Relaxed surfaces of IrAu3Pd8Sb12 (P-31m)

Miller indices refer to the conventional cell with roughly a = 7.2 Å, c = 11.2 Å. A slab's termination, or an adsorbate's site, needn't be the most stable one. Unless it was free, the lattice is the bulk crystal's, which may come from another functional.

A (2-1-12) slab (12 Au, 4 Ir, 32 Pd and 48 Sb atoms), relaxed in r2SCAN with the first 42 atoms held:
96
Lattice="12.5497 0 0 0 13.3708 0 0 0 26.5355" pbc="T T F"
Sb 6.275 11.37 11.419
Sb 4.114 4.639 11.473
Sb 8.436 4.639 11.473
Sb 0 4.574 11.574
Sb 1.996 11.28 11.558
Sb 10.553 11.28 11.558
Pd 2.092 2.759 11.745
Au 6.275 2.759 11.745
Pd 10.458 2.759 11.745
Ir 0 9.444 11.745
Au 4.183 9.444 11.745
Au 8.366 9.444 11.745
Sb 0 0.944 11.917
Sb 1.996 7.609 11.933
Sb 10.553 7.609 11.933
Sb 4.114 0.879 12.017
Sb 8.436 0.879 12.017
Sb 6.275 7.519 12.072
Pd 6.275 5.053 13.224
Pd 4.183 11.777 13.25
Pd 8.366 11.777 13.25
Pd 2.092 5.148 13.286
Pd 10.458 5.148 13.286
Pd 0 11.873 13.311
Sb 2.161 2.676 14.518
Sb 10.389 2.676 14.518
Sb 0 9.406 14.464
Sb 6.275 2.611 14.619
Sb 4.278 9.317 14.602
Sb 8.271 9.317 14.602
Au 0 0.796 14.79
Pd 4.183 0.796 14.79
Pd 8.366 0.796 14.79
Au 2.092 7.481 14.79
Ir 6.275 7.481 14.79
Au 10.458 7.481 14.79
Sb 4.278 5.646 14.978
Sb 8.271 5.646 14.978
Sb 6.275 12.352 14.962
Sb 0 5.556 15.117
Sb 2.161 12.287 15.062
Sb 10.389 12.287 15.062
Sb 2.107 3.316 8.135
Sb 9.852 6.123 8.081
Sb 4.321 13.037 8.292
Sb 6.274 2.515 8.355
Sb 0.007 13.136 8.394
Sb 8.202 13.133 8.39
Sb 2.204 6.257 8.452
Sb 6.213 6.762 8.466
Sb 8.078 9.528 8.584
Au 2.205 11.279 8.69
Au 12.056 4.784 8.768
Sb 4.337 9.59 8.815
Au 10.436 11.251 8.779
Pd 7.763 4.594 8.921
Pd 4.621 4.683 8.876
Ir 6.284 11.361 8.912
Sb 10.045 2.881 8.976
Sb 0.178 9.532 9.034
Pd 10.396 8.443 9.129
Pd 0.135 2.217 9.548
Pd 3.958 2.09 9.573
Pd 0.176 7.054 10.121
Pd 10.416 0.337 10.161
Pd 4.112 7.129 10.242
Pd 2.015 0.226 10.258
Pd 6.313 0.478 10.285
Pd 8.284 7.085 10.274
Pd 12.512 3.077 16.25
Pd 4.26 3.329 16.278
Pd 2.163 9.797 16.294
Pd 10.54 9.841 16.261
Pd 8.408 3.218 16.374
Pd 6.099 9.871 16.414
Pd 6.14 1.338 16.988
Pd 2.317 1.465 16.962
Pd 8.429 8.483 17.406
Sb 6.097 7.393 17.502
Sb 8.78 0.674 17.559
Ir 12.54 5.565 17.624
Pd 11.061 12.331 17.615
Sb 1.938 7.336 17.721
Pd 1.654 12.243 17.659
Au 4.07 5.647 17.846
Au 8.389 5.675 17.757
Au 6.769 12.142 17.768
Sb 10.746 7.398 17.951
Sb 6.268 3.79 18.142
Sb 10.622 3.793 18.145
Sb 0.062 10.164 18.069
Sb 4.071 10.669 18.083
Sb 0.001 1.04 18.18
Sb 1.954 3.889 18.243
Sb 4.167 0.239 18.401
Sb 8.973 10.803 18.454

A (2-1-12) slab (12 Au, 4 Ir, 32 Pd and 48 Sb atoms), relaxed in r2SCAN with the first 42 atoms held:
96
Lattice="12.5497 0 0 0 13.3708 0 0 0 26.5859" pbc="T T F"
Sb 0 9.406 11.444
Sb 2.161 2.676 11.498
Sb 10.389 2.676 11.498
Sb 6.275 2.611 11.599
Sb 4.278 9.317 11.583
Sb 8.271 9.317 11.583
Au 0 0.796 11.771
Pd 4.183 0.796 11.771
Pd 8.366 0.796 11.771
Au 2.092 7.481 11.771
Ir 6.275 7.481 11.771
Au 10.458 7.481 11.771
Sb 6.275 12.352 11.942
Sb 4.278 5.646 11.958
Sb 8.271 5.646 11.958
Sb 2.161 12.287 12.043
Sb 10.389 12.287 12.043
Sb 0 5.556 12.097
Pd 0 3.09 13.25
Pd 4.183 3.185 13.311
Pd 8.366 3.185 13.311
Pd 2.092 9.814 13.275
Pd 10.458 9.814 13.275
Pd 6.275 9.91 13.336
Sb 4.114 0.713 14.543
Sb 8.436 0.713 14.543
Sb 6.275 7.443 14.489
Sb 0 0.648 14.644
Sb 1.996 7.354 14.628
Sb 10.553 7.354 14.628
Ir 0 5.518 14.815
Au 4.183 5.518 14.815
Au 8.366 5.518 14.815
Pd 2.092 12.204 14.815
Au 6.275 12.204 14.815
Pd 10.458 12.204 14.815
Sb 1.996 3.682 15.003
Sb 10.553 3.682 15.003
Sb 0 10.388 14.987
Sb 6.275 3.593 15.142
Sb 4.114 10.323 15.087
Sb 8.436 10.323 15.087
Pd 0 6.727 7.706
Sb 0 1.288 7.804
Sb 1.921 10.944 8.266
Sb 10.628 10.944 8.266
Sb 0 4.299 8.463
Sb 4.115 4.497 8.519
Sb 8.434 4.497 8.519
Sb 6.275 11.245 8.501
Au 4.196 9.352 8.732
Au 8.353 9.352 8.732
Au 6.275 2.647 8.811
Pd 2.142 2.705 8.892
Pd 10.408 2.705 8.892
Sb 2.113 7.609 8.862
Sb 10.437 7.609 8.862
Ir 0 9.282 8.915
Sb 4.213 0.893 8.956
Sb 8.336 0.893 8.956
Sb 6.275 7.604 9.076
Pd 1.78 13.369 9.296
Pd 10.77 13.369 9.296
Pd 6.275 5.083 10.163
Pd 4.197 11.777 10.239
Pd 8.353 11.777 10.239
Pd 2.116 5.147 10.287
Pd 10.433 5.147 10.287
Pd 0 11.714 10.421
Pd 6.275 1.286 16.165
Pd 2.078 1.222 16.347
Pd 10.472 1.222 16.347
Pd 4.159 7.853 16.298
Pd 8.391 7.853 16.298
Pd 0 7.916 16.423
Pd 4.495 13.001 17.29
Pd 8.055 13.001 17.29
Sb 0 5.396 17.51
Sb 2.061 12.107 17.63
Sb 10.488 12.107 17.63
Ir 6.275 3.718 17.671
Sb 4.162 5.39 17.724
Sb 8.388 5.39 17.724
Pd 4.133 10.295 17.694
Pd 8.417 10.295 17.694
Au 0 10.352 17.775
Au 2.079 3.648 17.853
Au 10.471 3.648 17.853
Sb 0 1.754 18.085
Sb 2.16 8.502 18.067
Sb 10.39 8.502 18.067
Sb 6.275 8.701 18.123
Sb 4.353 2.056 18.32
Sb 8.196 2.056 18.32
Sb 6.275 11.711 18.782
Pd 6.275 6.272 18.88

A (11-20) slab (9 Au, 3 Ir, 24 Pd and 36 Sb atoms), relaxed in r2SCAN:
72
Lattice="11.2375 0 0 0 12.5497 0 0 0 24.2008" pbc="T T F"
Sb 1.524 0 7.365
Sb 6.995 4.052 7.473
Sb 1.253 4.362 7.467
Sb 1.253 8.188 7.467
Sb 6.995 8.497 7.473
Sb 6.837 0 7.577
Au 11.137 2.053 8.428
Pd 8.276 6.275 8.439
Au 11.137 10.496 8.428
Au 5.541 6.275 8.5
Pd 2.639 2.233 8.585
Pd 2.639 10.317 8.585
Pd 8.361 1.996 8.675
Pd 5.568 2.11 8.725
Pd 2.782 6.275 8.673
Pd 5.568 10.44 8.725
Pd 8.361 10.554 8.675
Ir 11.226 6.275 8.768
Sb 3.981 0 9.339
Sb 9.649 4.235 9.449
Sb 9.649 8.315 9.449
Sb 4.154 4.159 9.671
Sb 4.154 8.391 9.671
Sb 9.802 0 9.778
Sb 1.415 2.017 11.004
Sb 7.023 2.139 11.01
Sb 1.382 6.275 10.977
Sb 7.086 6.275 10.978
Sb 7.023 10.41 11.01
Sb 1.415 10.533 11.004
Pd 2.904 0 11.983
Pd 8.465 4.167 12.038
Pd 8.465 8.383 12.038
Ir 0 0 12.1
Au 5.619 0 12.1
Au 0 4.133 12.1
Pd 5.619 4.256 12.1
Pd 5.619 8.293 12.1
Au 0 8.417 12.1
Pd 8.333 0 12.218
Pd 2.773 4.167 12.163
Pd 2.773 8.383 12.163
Sb 9.823 2.017 13.197
Sb 4.215 2.139 13.191
Sb 4.152 6.275 13.223
Sb 9.856 6.275 13.224
Sb 4.215 10.41 13.191
Sb 9.823 10.533 13.197
Sb 1.435 0 14.423
Sb 7.084 4.159 14.53
Sb 7.084 8.391 14.53
Sb 1.588 4.235 14.752
Sb 1.588 8.315 14.752
Sb 7.257 0 14.862
Ir 0.012 6.275 15.433
Pd 2.876 1.996 15.526
Pd 5.669 2.11 15.476
Pd 8.455 6.275 15.528
Pd 5.669 10.44 15.476
Pd 2.876 10.554 15.526
Pd 8.599 2.233 15.616
Pd 8.599 10.317 15.616
Au 5.697 6.275 15.701
Au 0.101 2.053 15.773
Pd 2.962 6.275 15.762
Au 0.101 10.496 15.773
Sb 4.401 0 16.623
Sb 4.243 4.052 16.728
Sb 9.985 4.362 16.734
Sb 9.985 8.188 16.734
Sb 4.243 8.497 16.728
Sb 9.714 0 16.836

A (10-10) slab (6 Au, 2 Ir, 16 Pd and 24 Sb atoms), relaxed in r2SCAN:
48
Lattice="7.2456 0 0 0 11.2375 0 0 0 24.9164" pbc="T T F"
Sb 5.124 3.883 7.066
Sb 2.122 7.354 7.066
Sb 2.547 1.451 7.34
Sb 4.698 9.787 7.34
Au 0 0 7.46
Pd 0 5.619 7.538
Pd 0.166 2.724 7.645
Pd 7.08 8.514 7.645
Au 3.623 5.619 8.507
Ir 3.623 0 9.325
Sb 5.856 1.469 9.367
Pd 3.638 2.982 9.357
Sb 1.265 4.306 9.416
Sb 5.981 6.931 9.416
Pd 3.608 8.255 9.357
Sb 1.389 9.769 9.367
Sb 2.453 1.486 11.32
Sb 4.793 9.752 11.32
Pd 7.237 2.766 11.42
Pd 0.008 8.471 11.42
Au 0 0 11.469
Sb 4.858 4.173 11.46
Pd 0 5.619 11.485
Sb 2.387 7.064 11.46
Au 3.623 0 13.448
Pd 3.623 5.619 13.432
Pd 3.615 2.766 13.496
Sb 1.235 4.173 13.456
Sb 6.01 7.064 13.456
Pd 3.631 8.471 13.496
Sb 6.075 1.486 13.597
Sb 1.17 9.752 13.597
Sb 2.234 1.469 15.55
Sb 4.888 4.306 15.5
Sb 2.358 6.931 15.5
Sb 5.012 9.769 15.55
Ir 0 0 15.591
Pd 0.015 2.982 15.56
Pd 7.23 8.255 15.56
Au 0 5.619 16.409
Pd 3.789 2.724 17.271
Pd 3.457 8.514 17.271
Pd 3.623 5.619 17.379
Au 3.623 0 17.457
Sb 6.17 1.451 17.577
Sb 1.076 9.787 17.577
Sb 1.501 3.883 17.851
Sb 5.744 7.354 17.851

A (10-11) slab (12 Au, 4 Ir, 32 Pd and 48 Sb atoms), relaxed in r2SCAN with the first 36 atoms held:
96
Lattice="13.3708 0 0 -3.9263 13.9491 0 0 0 25.2772" pbc="T T F"
Pd 5.148 5.213 10.666
Pd 3.185 12.187 10.666
Sb 11.28 0.78 10.896
Sb 9.317 7.755 10.896
Pd 2.759 0.777 11.106
Pd 0.796 7.751 11.106
Sb 7.609 0.944 11.233
Sb 5.646 7.919 11.233
Pd 11.873 3.342 11.602
Pd 9.91 10.317 11.602
Sb 2.676 5.813 11.744
Sb 0.713 12.787 11.744
Au 7.481 5.869 12.019
Au 5.518 12.844 12.019
Sb -1.084 6.05 12.234
Sb -3.047 13.025 12.234
Pd 5.148 1.449 12.492
Pd 3.185 8.424 12.492
Sb 9.406 3.845 12.639
Sb 7.443 10.82 12.639
Au 0.796 3.988 12.932
Au -1.167 10.962 12.932
Sb 5.556 4.13 13.226
Sb 3.593 11.105 13.226
Pd 9.814 6.526 13.372
Pd 7.851 13.501 13.372
Sb 2.676 1.925 13.631
Sb 0.713 8.899 13.631
Au 7.481 2.106 13.845
Au 5.518 9.08 13.845
Sb 12.287 2.162 14.12
Sb 10.323 9.137 14.12
Pd 3.09 4.633 14.263
Pd 1.126 11.608 14.263
Sb 9.317 0.056 14.631
Sb 7.354 7.031 14.631
Sb 13.023 1.124 7.262
Sb -1.821 13.556 7.728
Sb 7.665 8.486 7.831
Sb 9.281 1.32 7.867
Sb 4.922 6.101 8.11
Pd 0.073 3.554 8.215
Sb 2.927 13.171 8.151
Sb 0.425 6.187 8.34
Au 4.472 0.452 8.393
Au 7.244 13.332 8.366
Au 9.228 6.393 8.491
Au 2.683 7.486 8.487
Sb 8.935 11.168 8.696
Pd 5.17 8.72 8.776
Pd 6.835 1.884 8.924
Sb 11.047 4.333 9.016
Pd 2.618 4.71 9.327
Sb 7.555 4.44 9.419
Sb 5.628 11.404 9.411
Pd 0.723 11.558 9.449
Pd -2.106 11.913 9.715
Pd 0.287 0.306 9.795
Pd -1.68 6.981 9.813
Sb 4.447 2.647 9.949
Sb 2.607 9.616 10.037
Ir 9.421 2.579 10.256
Sb -0.999 9.608 10.275
Ir 7.455 9.602 10.34
Sb 1.06 2.777 10.448
Pd 0.79 0.322 14.762
Pd -1.187 7.311 14.79
Sb 5.701 0.17 14.919
Sb 3.839 7.081 15.048
Pd 7.862 9.716 15.144
Pd 9.805 2.739 15.173
Ir 5.637 5.17 15.532
Sb 0.571 5.258 15.5
Sb -1.3 12.289 15.542
Ir 3.605 12.3 15.524
Sb 10.457 5.479 15.941
Pd 1.374 7.686 15.923
Pd 3.412 0.854 16.016
Pd 1.66 2.949 16.075
Sb 8.472 12.546 16.062
Pd -0.202 9.974 16.169
Pd 12.27 3.379 16.444
Pd 10.3 10.461 16.407
Sb 5.546 10.573 16.515
Sb 7.492 3.533 16.567
Sb 4.079 3.518 16.926
Pd 8.086 6.114 16.91
Au 3.576 8.871 17.017
Pd 6.016 13.189 17.032
Sb 1.981 10.954 17.228
Sb 0.282 1.141 17.399
Au 5.874 1.46 17.36
Sb -1.694 8.187 17.364
Sb 8.665 8.609 17.514
Sb 10.535 1.731 17.614
Sb 3.539 13.374 18.089
